Relaxed structures from a DFT study of interstitial N in Al2O3 (R-3c)

They can include metastable forms and reference structures, such as a clean host or a free molecule. Learned potentials proposed many of the starting structures, and made any amorphous part.

A periodic cell (Al76NO114, charge -1), relaxed in DD-r2SCAN (32.2% exact exchange):
191
Lattice="4.7188 10.8976 -4.2966 7.0782 -9.5354 -4.2966 -11.797 -1.3622 -4.2966" pbc="T T T"
O -0.722 -1.469 -11.819
O 1.632 0.1 -11.816
O -0.927 1.358 -11.812
Al 0.001 0.003 -10.979
Al 0.003 -2.722 -10.502
Al -2.354 1.362 -10.507
Al 2.348 1.366 -10.503
O -1.636 -5.247 -9.671
O -3.813 -4.069 -9.661
O 0.914 -4.088 -9.667
O -1.635 -2.8 -9.673
O 3.079 -2.837 -9.666
O -3.982 -1.255 -9.678
O 0.723 -1.257 -9.668
O 5.44 -1.253 -9.67
O -1.446 0.003 -9.666
O 3.269 -0.003 -9.659
O -3.984 1.25 -9.674
O 5.443 1.251 -9.662
O -1.632 2.833 -9.665
O 3.084 2.837 -9.651
O -3.804 4.073 -9.668
O -1.639 5.336 -9.664
O 0.717 1.234 -9.638
O 0.908 4.107 -9.633
Al -0.006 -5.459 -8.835
Al -4.734 -5.436 -8.826
Al -2.354 -1.354 -8.828
Al 2.357 -1.362 -8.831
Al 7.076 -1.357 -8.837
Al -4.714 2.714 -8.833
Al 0.004 2.723 -8.825
Al 4.719 2.727 -8.829
Al -2.362 6.809 -8.834
Al -2.353 -4.076 -8.353
Al 2.354 -4.087 -8.357
Al -4.711 -0.022 -8.372
Al 0.001 0.004 -8.353
Al 4.713 0 -8.359
Al 9.441 0.005 -8.361
Al -2.357 4.084 -8.353
Al -4.716 8.159 -8.351
Al -4.714 -8.169 -8.341
Al 2.358 4.091 -8.347
O -0.912 -9.564 -7.495
O -5.453 -6.695 -7.51
O -3.272 -5.451 -7.52
O 1.453 -5.44 -7.516
O -5.443 -4.203 -7.519
O -0.721 -4.175 -7.512
O 3.988 -4.195 -7.521
O -3.071 -2.613 -7.512
O 1.634 -2.614 -7.517
O 6.355 -2.614 -7.524
O -5.59 -1.397 -7.54
O -0.911 -1.354 -7.512
O 3.807 -1.37 -7.528
O 8.524 -1.352 -7.525
O -3.077 -0.11 -7.52
O 1.633 -0.117 -7.522
O 6.358 -0.114 -7.531
O -5.421 1.463 -7.543
O -0.725 1.474 -7.512
O 3.996 1.472 -7.519
O 8.713 1.472 -7.527
O -3.269 2.723 -7.517
O 1.447 2.724 -7.51
O 6.167 2.728 -7.527
O -5.439 3.973 -7.524
O -0.726 3.976 -7.514
O 3.996 3.978 -7.511
O 8.71 3.976 -7.518
O -3.081 5.55 -7.514
O -7.799 5.568 -7.523
O 1.637 5.567 -7.508
O -5.633 6.804 -7.516
O -0.911 6.809 -7.522
O -3.08 8.042 -7.506
O -3.18 -8.296 -7.377
O -0.697 -6.649 -7.442
Al -7.055 1.314 -6.759
Al -7.08 -6.815 -6.679
Al -2.368 -6.818 -6.672
Al 2.354 -6.806 -6.682
Al -4.712 -2.73 -6.683
Al -0.002 -2.718 -6.678
Al 4.717 -2.73 -6.688
Al 9.443 -2.691 -6.678
Al -2.357 1.363 -6.679
Al 2.358 1.351 -6.668
Al 7.082 1.364 -6.696
Al -4.719 5.443 -6.682
Al 4.714 5.447 -6.675
Al -0.002 5.45 -6.683
Al -2.364 9.527 -6.681
Al 2.356 -9.533 -6.21
Al -4.72 -5.453 -6.203
Al -0.006 -5.438 -6.195
Al 4.713 -5.449 -6.206
Al -7.082 -1.363 -6.238
Al -2.357 -1.359 -6.203
Al 2.354 -1.368 -6.214
Al 7.084 -1.361 -6.217
Al -4.718 2.724 -6.205
Al 0.005 2.726 -6.2
Al 4.721 2.717 -6.21
Al -9.478 2.805 -6.174
Al -2.363 6.808 -6.209
Al 2.356 6.812 -6.204
Al 7.074 6.793 -6.205
O -8.586 0.689 -6.066
O 3.081 -8.063 -5.372
O 0.919 -6.804 -5.359
O 5.613 -6.812 -5.372
O 3.079 -5.557 -5.369
O 7.725 -5.523 -5.389
O -8.72 -4.025 -5.362
O -3.994 -3.976 -5.371
O 0.722 -3.971 -5.363
O 5.426 -3.973 -5.369
O -6.16 -2.728 -5.375
O -1.445 -2.719 -5.362
O 3.267 -2.729 -5.375
O -3.99 -1.472 -5.365
O 0.723 -1.471 -5.365
O 5.448 -1.491 -5.393
O -6.339 0.106 -5.387
O -1.632 0.112 -5.366
O 3.078 0.09 -5.409
O 5.668 1.346 -5.423
O -3.8 1.361 -5.372
O 0.917 1.36 -5.372
O -6.333 2.619 -5.381
O -1.635 2.616 -5.366
O 3.085 2.617 -5.37
O -3.992 4.198 -5.373
O 0.717 4.217 -5.383
O 5.442 4.188 -5.368
O 3.269 5.449 -5.366
O -1.45 5.454 -5.371
O 0.719 6.71 -5.372
O 5.437 6.692 -5.368
O 3.08 8.284 -5.371
O 0.913 9.538 -5.375
O -1.642 -5.548 -5.349
O -8.698 -1.585 -5.34
N -8.685 1.667 -4.99
Al -9.423 -0.012 -4.557
Al 4.736 -0.032 -4.604
Al 4.718 -8.171 -4.536
Al -2.362 -4.082 -4.527
Al 2.357 -4.086 -4.531
Al -4.728 0.003 -4.541
Al 0.013 0.01 -4.528
Al -2.361 4.09 -4.533
Al 2.348 4.087 -4.525
Al 4.717 8.17 -4.534
Al 2.358 -6.81 -4.061
Al -4.723 -2.721 -4.063
Al 0 -2.72 -4.054
Al 4.712 -2.739 -4.057
Al -2.359 1.362 -4.057
Al 4.714 5.443 -4.051
Al -0.003 5.453 -4.06
Al -7.096 1.391 -4.021
Al 2.394 1.385 -4.018
O 4.131 1.162 -3.43
O 1.559 2.89 -3.294
O 1.632 -5.342 -3.217
O -0.913 -4.081 -3.214
O 3.8 -4.1 -3.224
O -3.083 -2.83 -3.222
O 1.635 -2.84 -3.219
O -5.443 -1.253 -3.22
O 4 -1.288 -3.228
O -0.716 -1.246 -3.219
O -3.275 0.002 -3.223
O 1.467 0.01 -3.207
O -5.445 1.255 -3.216
O -0.724 1.252 -3.217
O -3.089 2.834 -3.224
O -0.935 4.097 -3.229
O 3.799 4.09 -3.216
O 1.633 5.374 -3.217
Al -2.358 -1.357 -2.388
Al 2.371 -1.38 -2.373
Al -0.01 2.739 -2.385
Al 0.008 0.007 -1.901
O 0.905 -1.375 -1.076
O -1.638 -0.11 -1.076
O 0.703 1.482 -1.054

A periodic cell (Al76NO114, charge -3), relaxed in DD-r2SCAN (32.2% exact exchange):
191
Lattice="4.7188 10.8976 -4.2966 7.0782 -9.5354 -4.2966 -11.797 -1.3622 -4.2966" pbc="T T T"
O -0.728 -1.473 -11.795
O 1.641 0.119 -11.816
O -0.896 1.369 -11.812
Al 0.028 0.007 -10.98
Al 0.004 -2.719 -10.498
Al -2.356 1.359 -10.505
Al 2.388 1.439 -10.428
O -1.641 -5.317 -9.667
O -3.806 -4.085 -9.652
O 0.91 -4.083 -9.661
O -1.632 -2.826 -9.66
O 3.076 -2.843 -9.661
O -3.958 -1.246 -9.69
O 0.728 -1.245 -9.661
O -1.434 0.007 -9.664
O 3.276 -0.024 -9.676
O -3.969 1.248 -9.659
O -1.637 2.839 -9.669
O -3.808 4.067 -9.683
O -1.672 5.351 -9.676
O 5.458 -1.288 -9.639
O 0.72 1.27 -9.649
O 0.81 4.167 -9.649
O 2.815 2.989 -9.46
O 5.737 1.172 -9.391
Al 4.617 2.599 -9.096
Al -4.72 -5.452 -8.82
Al -0.001 -5.48 -8.836
Al -2.361 -1.352 -8.828
Al 2.375 -1.355 -8.835
Al 7.081 -1.363 -8.814
Al -4.723 2.717 -8.845
Al -0.001 2.758 -8.819
Al -2.397 6.812 -8.826
Al 2.353 -4.089 -8.359
Al -4.735 0.009 -8.352
Al 0.003 0.016 -8.356
Al 4.775 -0.02 -8.384
Al -2.368 4.089 -8.359
Al -4.759 8.175 -8.406
Al -4.676 -8.178 -8.348
Al -2.359 -4.078 -8.344
Al 9.445 -0.006 -8.348
Al 2.343 4.141 -8.236
Al -0.098 -8.272 -8.058
O -5.563 -1.409 -7.642
O -5.424 1.54 -7.586
O 3.979 1.477 -7.576
O -3.028 -8.281 -7.495
O -5.443 -6.707 -7.528
O -0.766 -6.642 -7.495
O -3.289 -5.431 -7.508
O 1.444 -5.447 -7.511
O -5.457 -4.2 -7.51
O -0.722 -4.174 -7.521
O 3.999 -4.199 -7.524
O -3.078 -2.609 -7.51
O 1.636 -2.61 -7.527
O 6.368 -2.644 -7.503
O -0.909 -1.351 -7.521
O 3.808 -1.364 -7.521
O 8.543 -1.379 -7.513
O 6.38 -0.173 -7.452
O -3.078 -0.1 -7.513
O 1.638 -0.101 -7.517
O -0.73 1.481 -7.518
O 8.727 1.472 -7.523
O -3.258 2.737 -7.517
O 1.401 2.753 -7.453
O -5.43 4.006 -7.531
O -0.743 3.991 -7.506
O 3.978 4.014 -7.471
O 8.721 3.971 -7.526
O -3.084 5.537 -7.515
O -7.8 5.553 -7.514
O 1.606 5.595 -7.489
O -5.646 6.809 -7.517
O -0.92 6.814 -7.521
O -3.121 7.99 -7.519
O 6.202 2.747 -7.443
Al -2.44 9.659 -6.876
Al -7.081 -6.821 -6.693
Al 2.363 -6.818 -6.682
Al -4.773 -2.67 -6.69
Al 0.005 -2.715 -6.691
Al 4.725 -2.722 -6.686
Al 9.442 -2.722 -6.671
Al -2.357 1.375 -6.68
Al 2.375 1.37 -6.677
Al 7.072 1.353 -6.676
Al 4.713 5.447 -6.676
Al -4.715 5.457 -6.684
Al -0.032 5.464 -6.665
Al -2.415 -6.77 -6.598
Al -7.043 1.374 -6.634
O -0.575 -8.964 -6.446
Al 4.739 2.729 -6.277
Al 2.4 -9.567 -6.175
Al 4.718 -5.458 -6.207
Al -4.761 -5.402 -6.204
Al -0.025 -5.442 -6.205
Al -2.367 -1.357 -6.212
Al 2.379 -1.356 -6.208
Al 7.073 -1.361 -6.181
Al -9.433 2.743 -6.222
Al -4.723 2.727 -6.215
Al 0.007 2.729 -6.192
Al -2.366 6.848 -6.207
Al 2.35 6.816 -6.196
Al 7.07 6.782 -6.217
Al -7.203 -1.17 -5.714
O -6.023 0.167 -5.683
O -8.965 -1.628 -5.562
O 3.111 -8.052 -5.374
O 0.888 -6.831 -5.376
O 5.642 -6.812 -5.372
O 3.072 -5.573 -5.38
O 7.803 -5.556 -5.367
O -1.662 -5.494 -5.355
O -8.739 -4.037 -5.385
O 0.712 -3.983 -5.378
O 5.442 -3.997 -5.368
O -4.026 -3.946 -5.363
O 3.256 -2.763 -5.409
O -1.446 -2.712 -5.372
O -3.971 -1.476 -5.354
O 0.726 -1.481 -5.385
O 5.432 -1.507 -5.38
O -1.622 0.114 -5.378
O 3.092 0.114 -5.369
O -8.555 1.431 -5.432
O -3.745 1.403 -5.364
O 0.913 1.36 -5.373
O 5.621 1.36 -5.371
O -1.613 2.63 -5.359
O 3.093 2.609 -5.379
O -6.338 2.65 -5.387
O -3.993 4.2 -5.368
O 0.722 4.21 -5.358
O 5.438 4.213 -5.373
O -1.451 5.454 -5.369
O 3.257 5.462 -5.359
O 0.72 6.702 -5.358
O 5.434 6.689 -5.377
O 3.084 8.267 -5.363
O 0.974 9.505 -5.358
O -6.201 -2.688 -5.349
Al -9.397 -0.038 -4.633
Al -4.691 0.039 -4.55
Al 4.731 -8.169 -4.532
Al -2.385 -4.052 -4.533
Al 2.352 -4.111 -4.549
Al 0.007 -0.001 -4.545
Al -2.36 4.095 -4.535
Al 2.376 4.075 -4.535
Al 4.703 8.147 -4.526
Al 4.733 -0.021 -4.414
Al 2.325 -6.855 -4.05
Al -0.017 -2.735 -4.072
Al 4.711 -2.739 -4.079
N -7.706 -0.444 -4.106
Al -2.343 1.372 -4.057
Al 2.382 1.35 -4.051
Al 0.007 5.446 -4.052
Al 4.728 5.437 -4.061
Al -4.728 -2.704 -4.049
O 1.614 -2.874 -3.254
O 3.957 -1.328 -3.313
O 1.405 -0.025 -3.279
O 1.629 -5.349 -3.234
O -0.924 -4.08 -3.217
O 3.796 -4.114 -3.245
O -3.079 -2.831 -3.218
O -5.374 -1.251 -3.177
O -0.734 -1.262 -3.239
O -3.236 0.008 -3.216
O 3.977 1.241 -3.163
O -5.395 1.255 -3.228
O -0.721 1.253 -3.221
O -3.071 2.843 -3.22
O 1.623 2.835 -3.247
O -0.909 4.085 -3.218
O 3.809 4.096 -3.241
O 1.637 5.341 -3.211
Al 2.367 -1.419 -2.497
Al -2.347 -1.365 -2.379
Al 0.005 2.72 -2.385
Al 0.015 -0.025 -1.916
O 0.823 -1.426 -1.084
O -1.62 -0.109 -1.07
O 0.722 1.473 -1.085

A periodic cell (Al76NO114, net moment 1 μB), relaxed in r2SCAN:
191
Lattice="4.7594 10.9914 -4.332 7.1392 -9.6175 -4.332 -11.8986 -1.3739 -4.332" pbc="T T T"
O -0.721 -1.473 -11.914
O 1.677 0.139 -11.916
O -0.929 1.378 -11.916
Al 0.008 0.013 -11.08
Al -0.001 -2.731 -10.595
Al -2.38 1.373 -10.592
Al 2.374 1.371 -10.536
O -1.662 -5.362 -9.76
O 0.919 -4.102 -9.753
O -1.652 -2.844 -9.75
O 0.739 -1.253 -9.753
O -4.031 1.263 -9.755
O -3.84 4.119 -9.755
O -3.841 -4.11 -9.736
O 3.108 -2.892 -9.723
O 5.513 -1.386 -9.669
O -4.031 -1.258 -9.742
O -1.454 0.005 -9.75
O 3.336 -0.039 -9.747
O 5.498 1.204 -9.735
O 0.728 1.265 -9.741
O -1.65 2.857 -9.75
O 3.086 2.882 -9.713
O 0.912 4.135 -9.745
O -1.657 5.381 -9.742
Al -4.767 -5.483 -8.904
Al -0.017 -5.432 -8.914
Al -2.379 -1.363 -8.905
Al 2.384 -1.39 -8.901
Al 7.176 -1.402 -8.871
Al -4.762 2.749 -8.917
Al 4.759 2.73 -8.918
Al 0.001 2.756 -8.903
Al -2.378 6.85 -8.887
Al -4.809 -8.213 -8.425
Al -2.393 -4.104 -8.42
Al 2.385 -4.127 -8.416
Al -4.763 0.003 -8.422
Al 0.001 0.001 -8.423
Al 4.759 -0.007 -8.36
Al 9.526 0.003 -8.421
Al -2.377 4.097 -8.424
Al 2.385 4.122 -8.421
Al -4.736 8.253 -8.408
O -3.185 -8.301 -7.596
O -5.513 -6.737 -7.582
O -0.746 -6.675 -7.605
O -3.316 -5.477 -7.581
O 1.455 -5.489 -7.581
O -5.5 -4.219 -7.569
O -0.733 -4.196 -7.591
O 4.031 -4.239 -7.571
O 6.426 -2.655 -7.554
O -3.116 -2.626 -7.577
O 1.651 -2.635 -7.578
O -5.688 -1.367 -7.579
O -0.923 -1.365 -7.583
O 3.839 -1.384 -7.561
O 8.605 -1.372 -7.571
O -3.113 -0.108 -7.583
O 1.656 -0.112 -7.587
O 6.415 -0.124 -7.563
O -5.491 1.504 -7.608
O -0.73 1.482 -7.582
O 4.026 1.483 -7.58
O 8.79 1.485 -7.58
O -3.302 2.734 -7.586
O 1.456 2.746 -7.581
O 6.215 2.738 -7.592
O -5.49 4.015 -7.591
O -0.725 3.999 -7.58
O 4.037 4.008 -7.582
O 8.783 4.01 -7.584
O -3.109 5.535 -7.564
O -7.866 5.617 -7.585
O 1.663 5.601 -7.58
O -0.904 6.83 -7.574
O -5.679 6.877 -7.581
N -1.043 -9.271 -7.528
O -3.106 7.969 -7.517
Al -7.149 1.386 -6.794
Al -7.154 -6.866 -6.738
Al -2.398 -6.853 -6.749
Al 2.371 -6.879 -6.745
Al 4.765 -2.757 -6.725
Al -4.771 -2.734 -6.732
Al -0.001 -2.734 -6.739
Al 9.524 -2.738 -6.738
Al -2.381 1.368 -6.739
Al 2.374 1.374 -6.738
Al 7.142 1.374 -6.736
Al -4.773 5.488 -6.742
Al 0.024 5.476 -6.738
Al 4.764 5.493 -6.748
Al -2.235 9.349 -6.585
Al 2.391 -9.639 -6.252
Al -4.771 -5.487 -6.253
Al -0.005 -5.486 -6.265
Al 4.748 -5.494 -6.251
Al -2.385 -1.375 -6.257
Al 2.381 -1.376 -6.25
Al -4.754 2.749 -6.269
Al -0.004 2.741 -6.259
Al -9.539 2.776 -6.283
Al 4.759 2.752 -6.262
Al 2.391 6.869 -6.258
Al 7.14 6.879 -6.254
Al 7.136 -1.373 -6.236
Al -7.147 -1.345 -6.231
Al -2.389 6.748 -6.243
O -6.371 0.186 -5.496
O -8.616 1.408 -5.493
O 3.098 -8.14 -5.419
O 0.91 -6.883 -5.431
O 5.66 -6.865 -5.412
O -1.652 -5.598 -5.422
O 3.098 -5.612 -5.415
O 7.848 -5.59 -5.431
O -8.787 -4.003 -5.406
O -4.03 -4.008 -5.41
O 0.728 -4.008 -5.418
O 5.479 -4.008 -5.406
O -6.229 -2.73 -5.383
O -1.457 -2.743 -5.416
O 3.297 -2.749 -5.407
O -8.837 -1.459 -5.445
O -4.033 -1.485 -5.413
O 0.728 -1.483 -5.417
O 5.484 -1.483 -5.405
O -1.654 0.107 -5.418
O 3.105 0.111 -5.417
O -3.84 1.374 -5.417
O 0.918 1.37 -5.421
O 5.678 1.375 -5.419
O -1.652 2.627 -5.415
O 3.107 2.636 -5.424
O -6.418 2.7 -5.443
O -4.036 4.221 -5.407
O 0.735 4.224 -5.419
O 5.491 4.237 -5.428
O -1.445 5.449 -5.399
O 3.307 5.499 -5.424
O 0.742 6.743 -5.408
O 5.492 6.763 -5.417
O 3.118 8.354 -5.413
O 0.938 9.606 -5.386
Al 4.748 -8.248 -4.576
Al -2.368 -4.124 -4.575
Al 2.375 -4.123 -4.572
Al -4.767 -0.003 -4.573
Al -0.006 0 -4.578
Al 4.753 0.003 -4.563
Al -9.601 0.077 -4.633
Al -2.387 4.096 -4.562
Al 2.386 4.123 -4.589
Al 4.769 8.252 -4.577
Al -7.114 1.524 -4.181
Al 2.373 -6.872 -4.095
Al -4.731 -2.78 -4.084
Al 0.001 -2.747 -4.09
Al 4.749 -2.739 -4.077
Al -2.385 1.367 -4.093
Al 2.369 1.376 -4.097
Al -0.001 5.481 -4.084
Al 4.761 5.509 -4.103
O -7.528 -0.728 -3.609
O 1.65 -5.385 -3.256
O -0.909 -4.126 -3.254
O -0.733 -1.264 -3.251
O 1.445 0.004 -3.258
O -5.5 1.253 -3.268
O -0.738 1.262 -3.257
O 4.021 1.268 -3.268
O 1.636 2.866 -3.267
O 3.835 4.139 -3.281
O 1.651 5.392 -3.253
O 3.829 -4.117 -3.245
O -3.081 -2.877 -3.248
O 1.648 -2.854 -3.246
O -5.357 -1.351 -3.16
O 4.025 -1.255 -3.24
O -3.293 0.004 -3.244
O -3.116 2.853 -3.248
O -0.931 4.114 -3.246
Al -2.381 -1.38 -2.406
Al 2.372 -1.363 -2.405
Al -0.012 2.749 -2.419
Al -0.013 -0.006 -1.936
O 0.917 -1.366 -1.082
O -1.654 -0.11 -1.084
O 0.686 1.5 -1.106

A periodic cell (Al76NO114, charge -1), relaxed in r2SCAN:
191
Lattice="4.7594 10.9914 -4.332 7.1392 -9.6175 -4.332 -11.8986 -1.3739 -4.332" pbc="T T T"
O -0.729 -1.482 -11.917
O 1.646 0.102 -11.914
O -0.936 1.37 -11.91
Al 0.001 0.002 -11.071
Al 0.003 -2.745 -10.587
Al -2.375 1.373 -10.591
Al 2.368 1.378 -10.588
O -1.65 -5.293 -9.75
O -1.649 -2.824 -9.753
O -4.016 -1.266 -9.758
O -4.018 1.261 -9.754
O -3.846 -4.105 -9.74
O 0.922 -4.123 -9.747
O 3.105 -2.861 -9.746
O 0.729 -1.268 -9.748
O 5.487 -1.264 -9.75
O -1.458 0.003 -9.746
O 3.297 -0.003 -9.739
O 0.723 1.244 -9.717
O 5.49 1.262 -9.741
O -1.647 2.858 -9.745
O 3.11 2.862 -9.73
O -3.836 4.109 -9.748
O 0.916 4.144 -9.711
O -1.653 5.382 -9.743
Al -4.775 -5.483 -8.901
Al -0.006 -5.506 -8.909
Al -2.374 -1.366 -8.903
Al 2.377 -1.373 -8.906
Al 7.136 -1.369 -8.911
Al -4.754 2.738 -8.908
Al 0.004 2.747 -8.9
Al 4.759 2.75 -8.904
Al -2.382 6.868 -8.909
Al -4.753 -8.24 -8.406
Al -2.374 -4.112 -8.419
Al 2.374 -4.122 -8.424
Al -4.751 -0.023 -8.439
Al 0.001 0.004 -8.42
Al 4.754 0 -8.425
Al 9.522 0.005 -8.428
Al -2.378 4.119 -8.42
Al 2.379 4.127 -8.412
Al -4.756 8.23 -8.418
O -0.919 -9.647 -7.556
O -5.5 -6.752 -7.572
O -3.3 -5.498 -7.581
O 1.465 -5.487 -7.578
O -5.49 -4.239 -7.581
O -0.727 -4.211 -7.574
O 4.022 -4.232 -7.582
O -3.097 -2.636 -7.574
O 1.647 -2.637 -7.579
O 6.41 -2.637 -7.586
O -5.639 -1.409 -7.602
O -0.918 -1.366 -7.574
O 3.84 -1.383 -7.59
O 8.597 -1.364 -7.587
O -3.103 -0.111 -7.582
O 1.647 -0.118 -7.584
O 6.412 -0.116 -7.593
O -5.466 1.475 -7.606
O -0.731 1.487 -7.574
O 4.03 1.485 -7.581
O 8.788 1.484 -7.589
O -3.298 2.747 -7.579
O 1.459 2.748 -7.571
O 6.219 2.752 -7.589
O -5.485 4.007 -7.586
O -0.733 4.01 -7.575
O 4.03 4.012 -7.573
O 8.786 4.01 -7.58
O -7.866 5.616 -7.585
O -3.107 5.597 -7.576
O 1.652 5.615 -7.569
O -5.682 6.863 -7.578
O -0.919 6.868 -7.584
O -3.107 8.112 -7.568
O -0.703 -6.706 -7.502
O -3.21 -8.365 -7.433
Al -7.113 1.326 -6.819
Al 7.143 1.376 -6.753
Al -7.141 -6.874 -6.736
Al -2.389 -6.876 -6.727
Al 2.374 -6.864 -6.739
Al -4.751 -2.754 -6.74
Al 4.757 -2.753 -6.745
Al -0.002 -2.741 -6.735
Al 9.525 -2.716 -6.735
Al -2.378 1.375 -6.736
Al 2.378 1.363 -6.726
Al -4.76 5.49 -6.739
Al -0.002 5.497 -6.739
Al 4.754 5.494 -6.732
Al -2.384 9.609 -6.737
Al 2.376 -9.616 -6.259
Al -4.761 -5.5 -6.251
Al 4.754 -5.496 -6.255
Al -7.141 -1.376 -6.287
Al -2.378 -1.371 -6.252
Al 2.374 -1.38 -6.263
Al 7.145 -1.373 -6.266
Al -4.758 2.748 -6.253
Al 4.762 2.741 -6.259
Al -2.384 6.867 -6.258
Al 2.377 6.871 -6.252
Al 7.135 6.852 -6.254
Al -0.007 -5.484 -6.243
Al 0.005 2.749 -6.249
Al -9.557 2.825 -6.22
O -8.656 0.693 -6.126
O 3.104 0.09 -5.454
O 5.717 1.357 -5.468
O 3.107 -8.132 -5.416
O 0.927 -6.863 -5.403
O 5.662 -6.871 -5.416
O -1.656 -5.595 -5.392
O 3.105 -5.605 -5.413
O 7.792 -5.572 -5.433
O -8.795 -4.059 -5.406
O -4.029 -4.01 -5.415
O 0.728 -4.006 -5.407
O 5.472 -4.007 -5.413
O -6.213 -2.752 -5.419
O 3.295 -2.753 -5.419
O -1.458 -2.742 -5.406
O -8.773 -1.598 -5.384
O -4.024 -1.485 -5.409
O 0.729 -1.484 -5.409
O 5.495 -1.504 -5.438
O -6.391 0.106 -5.432
O -1.646 0.113 -5.41
O -3.832 1.373 -5.416
O 0.925 1.371 -5.417
O -6.39 2.64 -5.426
O -1.649 2.639 -5.41
O 3.112 2.639 -5.415
O -4.027 4.234 -5.417
O 5.489 4.225 -5.412
O 0.723 4.254 -5.427
O -1.463 5.501 -5.415
O 3.297 5.496 -5.41
O 5.484 6.75 -5.412
O 0.726 6.768 -5.415
O 3.106 8.356 -5.415
O 0.921 9.62 -5.419
N -8.765 1.686 -5.016
Al 4.758 -8.241 -4.576
Al -2.382 -4.117 -4.566
Al 2.377 -4.121 -4.571
Al -9.502 -0.011 -4.6
Al -4.768 0.003 -4.58
Al 0.013 0.01 -4.567
Al 4.775 -0.033 -4.644
Al -2.381 4.125 -4.572
Al 2.368 4.122 -4.563
Al 4.758 8.241 -4.574
Al 2.378 -6.868 -4.092
Al 4.753 -2.763 -4.088
Al -4.763 -2.745 -4.094
Al 0 -2.743 -4.085
Al -7.159 1.402 -4.053
Al -2.379 1.374 -4.088
Al 2.413 1.396 -4.051
Al -0.003 5.5 -4.091
Al 4.754 5.49 -4.082
O 4.166 1.171 -3.46
O 3.832 -4.135 -3.251
O 4.034 -1.299 -3.254
O -3.115 2.859 -3.25
O 1.571 2.915 -3.324
O -0.943 4.133 -3.255
O 1.646 -5.387 -3.244
O -0.921 -4.116 -3.24
O -3.109 -2.855 -3.249
O 1.649 -2.864 -3.246
O -5.489 -1.264 -3.247
O -0.723 -1.257 -3.246
O -3.303 0.003 -3.249
O 1.479 0.01 -3.234
O -5.493 1.265 -3.243
O -0.73 1.263 -3.244
O 3.833 4.126 -3.243
O 1.648 5.418 -3.243
Al -2.378 -1.369 -2.41
Al 2.392 -1.392 -2.395
Al -0.01 2.763 -2.407
Al 0.007 0.008 -1.915
O 0.913 -1.386 -1.085
O -1.652 -0.111 -1.085
O 0.709 1.494 -1.063
